Relaxed structures from a DFT study of randomly placed Ru atoms on Cu sites in Cu (Fm-3m); 2.9 per 100 lattice sites

They can include metastable forms, forms that only their symmetry keeps from distorting, and reference structures, such as a clean host or a free molecule. Many lattices were held, and may come from another functional. Learned potentials proposed many of the starting structures, and made any amorphous part.

A periodic cell (202 Cu and 6 Ru atoms), relaxed in PBEsol with the lattice free:
208
Lattice="3.5665 -8.9334 8.9291 3.5652 -7.1471 -10.7149 12.4961 5.367 0.0016" pbc="T T T"
Cu 5.298 -7.111 -8.898
Cu 7.141 -5.337 -8.905
Cu 10.728 -5.343 -8.923
Cu 8.928 -3.569 -8.924
Cu 16.056 -3.557 -8.897
Cu 12.488 -3.546 -8.92
Cu 14.279 -1.773 -8.914
Cu 5.342 -8.932 -7.123
Cu 8.93 -8.936 -7.126
Cu 3.551 -7.14 -7.124
Cu 7.143 -7.119 -7.113
Cu 10.718 -7.146 -7.122
Cu 12.478 -5.359 -7.117
Cu 16.077 -5.366 -7.101
Cu 5.35 -5.344 -7.132
Cu 8.935 -5.347 -7.132
Cu 7.141 -3.564 -7.138
Cu 10.709 -3.566 -7.14
Cu 14.272 -3.559 -7.116
Cu 12.489 -1.778 -7.14
Cu 14.269 0.014 -7.133
Cu 8.917 -10.725 -5.353
Cu 7.138 -8.937 -5.36
Cu 5.352 -7.147 -5.352
Cu 3.576 -5.359 -5.373
Cu 7.139 -5.351 -5.352
Cu 5.358 -3.563 -5.362
Cu 8.926 -3.571 -5.358
Cu 12.486 -3.573 -5.35
Cu 7.145 -1.785 -5.365
Cu 10.705 -1.785 -5.363
Cu 14.268 -1.789 -5.356
Cu 12.469 0.01 -5.375
Cu 5.357 -10.727 -5.341
Cu 10.708 -8.937 -5.346
Cu 8.925 -7.146 -5.348
Cu 12.493 -7.149 -5.337
Cu 16.056 -7.148 -5.341
Cu 10.703 -5.361 -5.344
Cu 14.274 -5.358 -5.348
Cu 16.06 -3.57 -5.343
Cu 8.923 -12.508 -3.569
Cu 7.143 -10.725 -3.566
Cu 10.697 -10.716 -3.566
Cu 14.276 -10.721 -3.564
Cu 5.359 -8.941 -3.571
Cu 8.914 -8.933 -3.574
Cu 12.493 -8.938 -3.56
Cu 16.06 -8.929 -3.562
Cu 3.583 -7.161 -3.568
Cu 7.133 -7.152 -3.578
Cu 10.707 -7.15 -3.566
Cu 14.276 -7.144 -3.564
Cu 17.837 -7.136 -3.563
Cu 5.356 -5.362 -3.579
Cu 8.917 -5.368 -3.569
Cu 12.494 -5.358 -3.567
Cu 16.056 -5.352 -3.567
Cu 3.583 -3.576 -3.6
Cu 7.146 -3.572 -3.578
Cu 10.701 -3.582 -3.574
Cu 14.272 -3.567 -3.567
Cu 5.364 -1.782 -3.586
Cu 8.932 -1.789 -3.586
Cu 12.472 -1.799 -3.57
Cu 7.158 0.001 -3.603
Cu 10.708 0.002 -3.579
Ru 14.268 0.013 -3.568
Cu 12.458 1.809 -3.58
Cu 8.926 -14.294 -1.781
Cu 7.135 -12.503 -1.781
Cu 10.701 -12.506 -1.781
Cu 14.272 -12.482 -1.767
Cu 5.35 -10.72 -1.784
Cu 8.922 -10.723 -1.78
Cu 12.483 -10.717 -1.779
Cu 16.063 -10.703 -1.778
Cu 19.61 -10.691 -1.776
Cu 7.139 -8.935 -1.786
Cu 10.702 -8.935 -1.786
Cu 14.274 -8.931 -1.782
Cu 17.84 -8.916 -1.775
Cu 8.924 -7.155 -1.787
Cu 5.36 -7.15 -1.787
Cu 12.489 -7.145 -1.786
Cu 16.058 -7.139 -1.781
Cu 3.589 -5.362 -1.777
Cu 7.142 -5.375 -1.793
Cu 10.705 -5.362 -1.788
Cu 14.276 -5.355 -1.784
Cu 1.761 -3.571 -1.785
Cu 5.377 -3.586 -1.796
Cu 8.922 -3.581 -1.794
Cu 12.488 -3.58 -1.782
Cu 16.064 -3.569 -1.784
Ru 3.562 -1.764 -1.768
Cu 7.163 -1.787 -1.807
Cu 10.699 -1.804 -1.792
Cu 14.272 -1.799 -1.772
Cu 5.395 0.015 -1.811
Cu 8.94 -0.011 -1.8
Cu 12.456 -0.005 -1.779
Cu 10.689 1.796 -1.789
Cu 12.465 3.585 -1.807
Cu 7.114 -14.273 0.013
Cu 8.917 -12.505 0.003
Cu 7.135 -10.716 -0.001
Cu 10.705 -10.721 0.005
Cu 14.272 -10.704 0.006
Cu 5.354 -8.929 -0.006
Cu 8.923 -8.934 0
Cu 12.482 -8.927 -0.006
Cu 16.063 -8.926 0.006
Cu 7.144 -7.151 0.001
Cu 3.569 -7.144 -0.004
Cu 10.708 -7.148 -0.002
Cu 14.273 -7.14 -0.004
Cu 17.84 -7.129 0.006
Cu 5.367 -5.367 0.004
Cu 8.933 -5.372 -0.004
Cu 12.486 -5.358 -0.004
Cu 16.059 -5.347 -0.002
Cu 3.567 -3.607 0.007
Cu 7.171 -3.604 -0.005
Cu 10.7 -3.573 0.001
Cu 14.275 -3.573 0
Cu 1.669 -1.82 0.007
Cu 5.467 -1.837 0.003
Cu 8.913 -1.799 -0.002
Cu 12.486 -1.792 -0.002
Ru 3.566 -0.102 0.011
Cu 7.161 -0.001 0.008
Cu 10.689 -0.024 -0.012
Cu 14.272 -0.005 -0.009
Cu 5.344 1.78 0.01
Cu 8.931 1.802 0.003
Cu 12.472 1.766 -0.016
Cu 10.722 3.603 -0.004
Cu 7.131 -12.493 1.787
Cu 5.349 -10.708 1.779
Cu 8.919 -10.715 1.785
Cu 12.493 -10.717 1.783
Cu 7.136 -8.928 1.786
Cu 10.71 -8.931 1.785
Cu 14.27 -8.921 1.776
Cu 5.347 -7.144 1.777
Cu 8.93 -7.148 1.786
Cu 12.488 -7.139 1.781
Cu 16.057 -7.13 1.774
Cu 3.559 -5.363 1.787
Cu 7.15 -5.363 1.787
Cu 10.709 -5.357 1.783
Cu 14.27 -5.349 1.776
Cu 1.759 -3.591 1.799
Cu 5.367 -3.593 1.801
Cu 8.929 -3.576 1.789
Cu 12.486 -3.562 1.777
Cu 16.063 -3.563 1.778
Ru 3.57 -1.761 1.778
Cu 7.157 -1.804 1.808
Cu 10.7 -1.781 1.786
Cu 14.281 -1.785 1.777
Cu 5.419 0.026 1.815
Cu 8.904 -0.017 1.8
Cu 12.505 -0.023 1.789
Ru 10.717 1.778 1.804
Cu 7.133 -10.71 3.568
Cu 5.342 -8.927 3.561
Cu 8.925 -8.928 3.561
Cu 12.501 -8.927 3.557
Cu 3.564 -7.141 3.565
Cu 7.13 -7.137 3.556
Cu 10.713 -7.138 3.568
Cu 14.276 -7.134 3.554
Cu 17.833 -7.118 3.553
Cu 5.351 -5.363 3.57
Cu 8.929 -5.351 3.564
Cu 12.493 -5.343 3.554
Cu 16.05 -5.341 3.557
Cu 3.563 -3.603 3.599
Cu 7.144 -3.578 3.58
Cu 10.711 -3.557 3.563
Cu 14.272 -3.558 3.557
Cu 8.925 -1.793 3.59
Cu 12.492 -1.784 3.574
Cu 10.706 -0.02 3.601
Cu 14.276 -0.002 3.581
Cu 5.331 -10.714 5.341
Cu 7.128 -8.909 5.327
Cu 5.346 -7.135 5.348
Cu 8.906 -7.13 5.322
Cu 12.517 -7.132 5.33
Cu 7.134 -5.35 5.348
Cu 10.716 -5.325 5.331
Cu 14.269 -5.336 5.343
Cu 16.046 -3.554 5.341
Cu 3.566 -5.37 5.369
Cu 8.924 -3.57 5.362
Cu 12.496 -3.554 5.354
Cu 10.708 -1.793 5.375
Cu 14.273 -1.773 5.354
Cu 5.292 -8.904 7.122
Cu 3.555 -7.126 7.149
Cu 7.141 -7.124 7.123
Ru 10.722 -7.112 7.117
Cu 8.907 -5.337 7.141
Cu 12.519 -5.317 7.14
Cu 14.288 -3.542 7.141

A periodic cell (202 Cu and 6 Ru atoms), relaxed in PBEsol with the lattice free:
208
Lattice="3.5597 -7.1537 -10.7114 -10.7159 3.5518 -7.1365 7.1474 10.709 -3.5466" pbc="T T T"
Cu -3.582 1.752 -19.614
Cu -1.819 3.552 -19.601
Cu -0.018 5.33 -19.601
Cu -5.383 -1.813 -17.835
Cu -3.591 -0.037 -17.83
Cu -1.826 1.756 -17.814
Cu -3.594 3.542 -17.826
Cu -0.027 3.554 -17.811
Cu -1.804 5.334 -17.821
Cu 1.772 5.332 -17.809
Cu -0.013 7.113 -17.818
Cu -5.382 -3.601 -16.052
Cu -7.161 -1.818 -16.059
Cu -5.375 -0.031 -16.053
Cu -0.015 1.76 -16.053
Cu 3.575 1.762 -16.05
Cu 1.781 3.545 -16.051
Cu -3.592 5.328 -16.052
Cu -3.593 -1.809 -16.045
Cu -1.809 -0.028 -16.046
Cu -3.598 1.755 -16.045
Cu -1.807 3.543 -16.048
Cu 5.365 3.549 -16.046
Cu -0.019 5.331 -16.044
Cu 3.582 5.336 -16.05
Cu -1.806 7.116 -16.043
Cu 1.779 7.114 -16.041
Cu -0.021 8.899 -16.044
Cu -3.585 -3.595 -14.273
Cu 0.004 -3.581 -14.271
Cu -5.378 -1.815 -14.275
Cu -1.789 -1.798 -14.272
Cu 1.784 -1.793 -14.268
Cu -7.166 -0.031 -14.282
Cu -3.59 -0.019 -14.266
Cu 0.001 -0.011 -14.278
Cu 3.568 -0.018 -14.271
Cu -5.382 1.759 -14.28
Cu -1.797 1.762 -14.281
Cu 1.789 1.767 -14.279
Cu 5.359 1.764 -14.267
Cu -3.597 3.542 -14.281
Cu -0.005 3.541 -14.28
Cu 3.581 3.543 -14.275
Cu 7.143 3.556 -14.258
Cu -1.807 5.32 -14.275
Cu 1.794 5.315 -14.293
Cu 5.364 5.335 -14.264
Cu -3.585 7.107 -14.265
Cu -0.022 7.109 -14.278
Cu 3.605 7.124 -14.291
Cu -1.798 8.902 -14.256
Cu 1.77 8.906 -14.277
Cu -0.004 -5.377 -12.494
Cu -1.774 -3.59 -12.51
Cu 1.781 -3.583 -12.484
Cu -3.573 -1.816 -12.517
Cu 0.006 -1.795 -12.494
Cu 3.566 -1.791 -12.48
Cu -5.388 -0.024 -12.506
Cu -1.772 -0.005 -12.507
Cu 1.781 -0.009 -12.489
Cu 5.352 -0.012 -12.484
Cu -7.159 1.753 -12.493
Cu -3.591 1.781 -12.504
Cu 0.009 1.776 -12.499
Cu 3.569 1.77 -12.487
Cu 7.134 1.773 -12.477
Cu -5.385 3.545 -12.494
Cu -1.798 3.542 -12.505
Cu 5.362 3.548 -12.485
Cu 1.795 3.552 -12.496
Cu 8.918 3.557 -12.469
Cu -3.596 5.313 -12.5
Cu -0.009 5.308 -12.503
Cu 3.6 5.318 -12.487
Cu 7.141 5.341 -12.478
Cu -5.39 7.11 -12.499
Cu -1.801 7.092 -12.503
Ru 1.811 7.11 -12.493
Cu 5.364 7.117 -12.478
Cu -3.59 8.894 -12.48
Cu -0.021 8.9 -12.474
Cu -1.798 10.699 -12.481
Cu 1.784 -5.376 -10.712
Cu 0.002 -3.594 -10.716
Cu 3.557 -3.581 -10.707
Cu -1.763 -1.813 -10.722
Cu 1.777 -1.793 -10.708
Cu 5.347 -1.799 -10.7
Cu -7.16 -0.023 -10.709
Ru -3.568 -0.014 -10.711
Cu -0.004 -0.006 -10.709
Cu 3.565 -0.011 -10.704
Cu -8.943 1.759 -10.713
Cu -5.392 1.779 -10.701
Cu -1.769 1.798 -10.706
Cu 1.782 1.774 -10.706
Cu 5.353 1.771 -10.701
Cu -7.168 3.544 -10.701
Cu -3.591 3.549 -10.713
Cu 3.579 3.546 -10.702
Cu 0.008 3.555 -10.705
Cu 7.132 3.562 -10.694
Cu -5.398 5.317 -10.712
Cu -1.8 5.304 -10.728
Cu 1.809 5.314 -10.696
Cu 5.361 5.339 -10.691
Cu 8.92 5.34 -10.691
Cu -3.654 7.076 -10.728
Cu 0.041 7.088 -10.711
Cu 3.596 7.123 -10.671
Cu 7.145 7.122 -10.689
Cu -5.367 8.906 -10.688
Cu 1.797 8.927 -10.674
Cu -3.583 10.695 -10.674
Cu -0.012 10.685 -10.666
Cu -1.787 12.47 -10.671
Cu -3.566 14.253 -10.677
Ru -1.81 8.863 -10.637
Cu 1.776 -3.586 -8.93
Cu -3.548 -1.804 -8.916
Cu 0 -1.808 -8.931
Cu 3.557 -1.799 -8.928
Cu -5.38 -0.027 -8.917
Cu -1.756 -0.013 -8.915
Cu 1.776 -0.01 -8.931
Cu 5.34 -0.012 -8.922
Cu -7.176 1.766 -8.925
Cu -3.563 1.792 -8.923
Cu 0.004 1.784 -8.915
Cu 3.57 1.773 -8.925
Cu -8.936 3.547 -8.908
Cu -5.378 3.572 -8.928
Cu -1.784 3.573 -8.922
Cu 1.794 3.559 -8.921
Cu 5.352 3.56 -8.912
Cu -7.153 5.339 -8.902
Cu -3.594 5.331 -8.923
Cu 0.007 5.341 -8.919
Cu 3.578 5.341 -8.907
Cu 7.138 5.343 -8.903
Cu -5.374 7.112 -8.899
Cu 1.797 7.124 -8.91
Cu 5.369 7.132 -8.899
Cu 8.92 7.13 -8.904
Ru -1.802 7.153 -8.949
Cu -3.647 8.934 -8.866
Cu 0.057 8.936 -8.862
Cu 3.578 8.905 -8.897
Cu -1.796 10.718 -8.862
Cu 1.818 10.699 -8.876
Cu -0.007 12.485 -8.874
Cu 1.798 1.778 -7.152
Cu -1.773 -1.808 -7.139
Cu 1.776 -1.802 -7.146
Cu -3.552 -0.023 -7.142
Cu 0.003 -0.024 -7.15
Cu 3.558 -0.017 -7.145
Ru -5.358 1.792 -7.128
Cu -1.802 1.787 -7.148
Cu 5.335 1.772 -7.138
Cu -7.172 3.569 -7.117
Cu -3.552 3.594 -7.126
Cu 0.004 3.581 -7.148
Cu 3.565 3.563 -7.136
Cu -5.369 5.334 -7.117
Cu -1.78 5.342 -7.108
Cu 5.353 5.347 -7.129
Cu 1.795 5.352 -7.131
Cu -3.591 7.124 -7.112
Cu 0.016 7.132 -7.119
Cu 3.577 7.129 -7.121
Cu 7.14 7.13 -7.115
Cu -1.786 8.928 -7.097
Cu 1.816 8.913 -7.101
Cu 5.364 8.911 -7.11
Cu 0.015 10.71 -7.1
Cu 3.591 10.699 -7.107
Cu -0.003 -1.795 -5.352
Cu -1.794 -0.029 -5.352
Cu 1.794 -0.024 -5.357
Cu 3.55 1.774 -5.356
Cu -3.54 1.786 -5.337
Ru 0.003 1.78 -5.349
Cu -5.35 3.578 -5.322
Cu -1.784 3.582 -5.331
Cu 1.805 3.587 -5.345
Cu 0.011 5.349 -5.341
Cu -3.571 5.36 -5.335
Cu 3.58 5.357 -5.34
Cu -1.775 7.131 -5.345
Cu 1.795 7.126 -5.331
Cu 5.36 7.136 -5.334
Cu 3.587 8.915 -5.325
Cu 7.147 8.916 -5.319
Cu 5.367 10.699 -5.322
Cu -5.339 1.78 -3.567
Cu 3.575 3.568 -3.554
Cu 0.003 -0.023 -3.549
Cu -1.787 1.777 -3.54
Cu 1.798 1.786 -3.545
Cu 0.01 3.586 -3.539
Cu 1.796 5.355 -3.548
Cu 3.58 7.137 -3.55
Cu 5.36 8.924 -3.541
Cu 0.005 1.781 -1.777
Cu 1.788 3.572 -1.765

A periodic cell (202 Cu and 6 Ru atoms), relaxed in PBEsol with the lattice free:
208
Lattice="-0.0005 7.1179 10.6767 -0.0006 -10.6751 7.1166 14.4021 0.0002 -0.0008" pbc="T T T"
Cu 7.204 0.004 0.004
Cu 10.793 0 -0.002
Cu 14.391 -1.783 1.733
Cu 1.776 0.074 1.747
Ru 3.569 -1.775 1.814
Cu 7.2 -1.776 1.781
Cu 10.782 -1.782 1.763
Cu 5.413 0.009 1.79
Cu 8.996 0.001 1.781
Cu 12.59 0.019 1.762
Ru 1.851 -1.777 3.52
Cu 12.591 -5.319 3.567
Cu 0.014 -3.578 3.554
Cu 3.638 -3.623 3.586
Cu 7.21 -3.558 3.562
Cu 10.773 -3.567 3.556
Cu 5.429 -1.78 3.585
Cu 8.998 -1.778 3.559
Ru 12.59 -1.776 3.564
Cu 0.009 0.026 3.555
Cu 7.214 0.003 3.569
Cu 10.779 0.012 3.562
Cu 3.63 0.065 3.592
Cu 1.797 1.799 3.567
Cu 5.428 1.793 3.568
Cu 8.997 1.788 3.567
Cu 12.59 1.772 3.561
Cu 5.418 -7.122 5.344
Cu 8.994 -7.12 5.342
Cu 12.588 -7.107 5.33
Cu 7.211 -5.343 5.343
Cu 10.785 -5.337 5.341
Cu 1.816 -3.572 5.347
Cu 8.997 -3.561 5.342
Cu 7.213 -1.779 5.346
Cu 1.812 0.016 5.347
Cu 9.001 0.002 5.346
Cu 7.21 1.786 5.346
Cu 10.797 1.781 5.342
Cu 14.397 1.781 5.348
Cu 5.411 3.561 5.347
Cu 12.593 3.555 5.344
Cu 1.803 -7.083 5.367
Cu 3.616 -5.353 5.36
Cu 14.4 -5.332 5.351
Cu 5.421 -3.566 5.352
Cu 12.592 -3.574 5.356
Cu 3.629 -1.78 5.361
Cu 10.783 -1.779 5.353
Cu 14.399 -1.778 5.367
Cu 5.418 0.012 5.351
Cu 12.595 0.019 5.361
Cu 3.609 1.799 5.362
Cu 1.798 3.547 5.365
Cu 3.606 -10.663 7.112
Cu 1.793 -8.881 7.088
Cu 5.416 -8.896 7.122
Cu 8.998 -8.896 7.118
Cu 12.579 -8.884 7.111
Cu 3.615 -7.122 7.125
Cu 7.205 -7.119 7.125
Cu 10.794 -7.114 7.114
Cu 14.386 -7.109 7.111
Cu 1.802 -5.333 7.135
Cu 5.417 -5.342 7.121
Cu 9.001 -5.339 7.124
Cu 12.586 -5.347 7.113
Cu 0.001 -3.563 7.114
Cu 3.611 -3.563 7.118
Cu 7.208 -3.562 7.124
Cu 10.794 -3.561 7.118
Cu 1.808 -1.78 7.109
Cu 5.414 -1.78 7.122
Cu 8.997 -1.78 7.123
Cu 12.589 -1.779 7.122
Cu 0.003 0.003 7.12
Cu 3.614 0.003 7.116
Cu 7.203 0.003 7.121
Cu 10.796 0.003 7.124
Cu 1.802 1.777 7.129
Cu 5.41 1.789 7.125
Cu 9 1.782 7.117
Cu 12.595 1.785 7.127
Cu 3.605 3.571 7.132
Cu 7.207 3.562 7.122
Cu 10.794 3.559 7.12
Cu 14.395 3.562 7.124
Cu 3.61 -8.89 8.891
Cu 7.212 -8.892 8.902
Cu 10.788 -8.892 8.9
Cu 14.38 -8.877 8.884
Cu 1.798 -7.146 8.869
Cu 5.411 -7.121 8.9
Cu 9.006 -7.112 8.9
Cu 12.585 -7.118 8.899
Cu 3.619 -5.343 8.882
Cu 7.202 -5.341 8.904
Cu 10.802 -5.337 8.9
Cu 14.381 -5.344 8.88
Cu 5.407 -3.561 8.896
Cu 9 -3.566 8.899
Cu 12.597 -3.565 8.882
Cu 1.803 -3.542 8.883
Cu -0.001 -1.783 8.883
Cu 3.611 -1.779 8.891
Cu 7.203 -1.782 8.899
Cu 10.788 -1.786 8.89
Cu 1.809 -0.014 8.885
Cu 5.407 0.002 8.896
Cu 8.994 0.001 8.891
Cu 12.598 -0.005 8.887
Cu -0.001 1.777 8.886
Cu 3.606 1.779 8.891
Cu 7.203 1.782 8.896
Cu 10.792 1.782 8.89
Cu 1.798 3.564 8.887
Cu 5.407 3.561 8.898
Cu 8.997 3.56 8.896
Cu 12.591 3.568 8.891
Cu 3.61 5.34 8.899
Cu 7.213 5.341 8.887
Cu 10.788 5.339 8.899
Cu 14.389 5.336 8.894
Cu 12.591 -1.797 10.648
Cu 0.007 -0.008 10.646
Cu 1.805 1.766 10.641
Cu 12.588 1.792 10.641
Cu 3.616 -7.132 10.676
Cu 7.205 -7.105 10.68
Cu 10.802 -7.116 10.68
Cu 14.381 -7.135 10.68
Ru 1.8 -5.349 10.667
Cu 5.398 -5.337 10.679
Cu 9.004 -5.337 10.679
Cu 12.602 -5.336 10.677
Cu 7.199 -3.565 10.675
Cu 10.801 -3.564 10.673
Cu 14.386 -3.552 10.665
Cu 3.618 -3.546 10.671
Cu 1.808 -1.783 10.671
Cu 5.412 -1.777 10.671
Cu 8.993 -1.788 10.672
Cu 3.606 -0.004 10.665
Cu 7.21 0 10.673
Cu 10.779 -0.004 10.652
Cu 5.408 1.775 10.67
Cu 8.993 1.785 10.669
Cu 14.393 3.55 10.651
Cu 3.606 3.553 10.662
Cu 7.198 3.559 10.673
Cu 10.788 3.561 10.667
Cu 1.785 5.335 10.653
Cu 5.426 5.344 10.659
Cu 8.99 5.34 10.674
Cu 12.587 5.334 10.674
Cu 0.002 -1.787 12.443
Cu 3.615 -1.771 12.442
Cu 1.803 0.016 12.434
Cu 5.41 0.002 12.447
Ru 12.584 -0.001 12.437
Cu 0.002 1.777 12.435
Cu 3.612 1.772 12.441
Cu 7.207 1.776 12.449
Cu 10.774 1.788 12.449
Cu 1.788 3.493 12.419
Cu 12.591 3.54 12.438
Cu 8.985 3.564 12.45
Cu 9.003 -7.109 12.458
Cu 3.618 -5.341 12.47
Cu 7.196 -5.335 12.456
Cu 10.805 -5.331 12.451
Cu 14.383 -5.336 12.469
Cu 1.802 -3.559 12.456
Cu 5.405 -3.555 12.454
Cu 8.992 -3.564 12.454
Cu 12.594 -3.554 12.456
Cu 7.2 -1.779 12.451
Cu 10.781 -1.801 12.452
Cu 9.004 -0.006 12.45
Cu 5.412 3.554 12.457
Cu 1.8 -5.333 14.238
Cu 5.412 -5.334 14.241
Cu 9.004 -5.333 14.227
Cu 12.583 -5.335 14.235
Cu 3.617 -3.566 14.242
Cu 7.198 -3.554 14.233
Cu 10.794 -3.56 14.237
Cu 14.384 -3.569 14.243
Cu 5.401 -1.778 14.23
Cu 8.997 -1.785 14.232
Cu 12.595 -1.794 14.248
Cu 3.622 0.023 14.233
Cu 7.206 -0.012 14.231
Cu 10.78 0 14.248
Cu 14.396 0.023 14.248
Cu 1.809 1.768 14.238
Cu 5.43 1.767 14.238
Cu 8.986 1.776 14.233
Ru 1.801 -1.767 14.255
Cu 1.795 -3.575 16.024
Cu 5.409 -3.553 16.016
Cu 8.996 -3.555 16.014
Cu 12.585 -3.563 16.019
Cu 3.619 -1.769 16.025
Cu 7.202 -1.779 16.012
Cu 10.793 -1.777 16.013
Cu 14.375 -1.772 16.028
Cu 14.382 -3.548 17.78
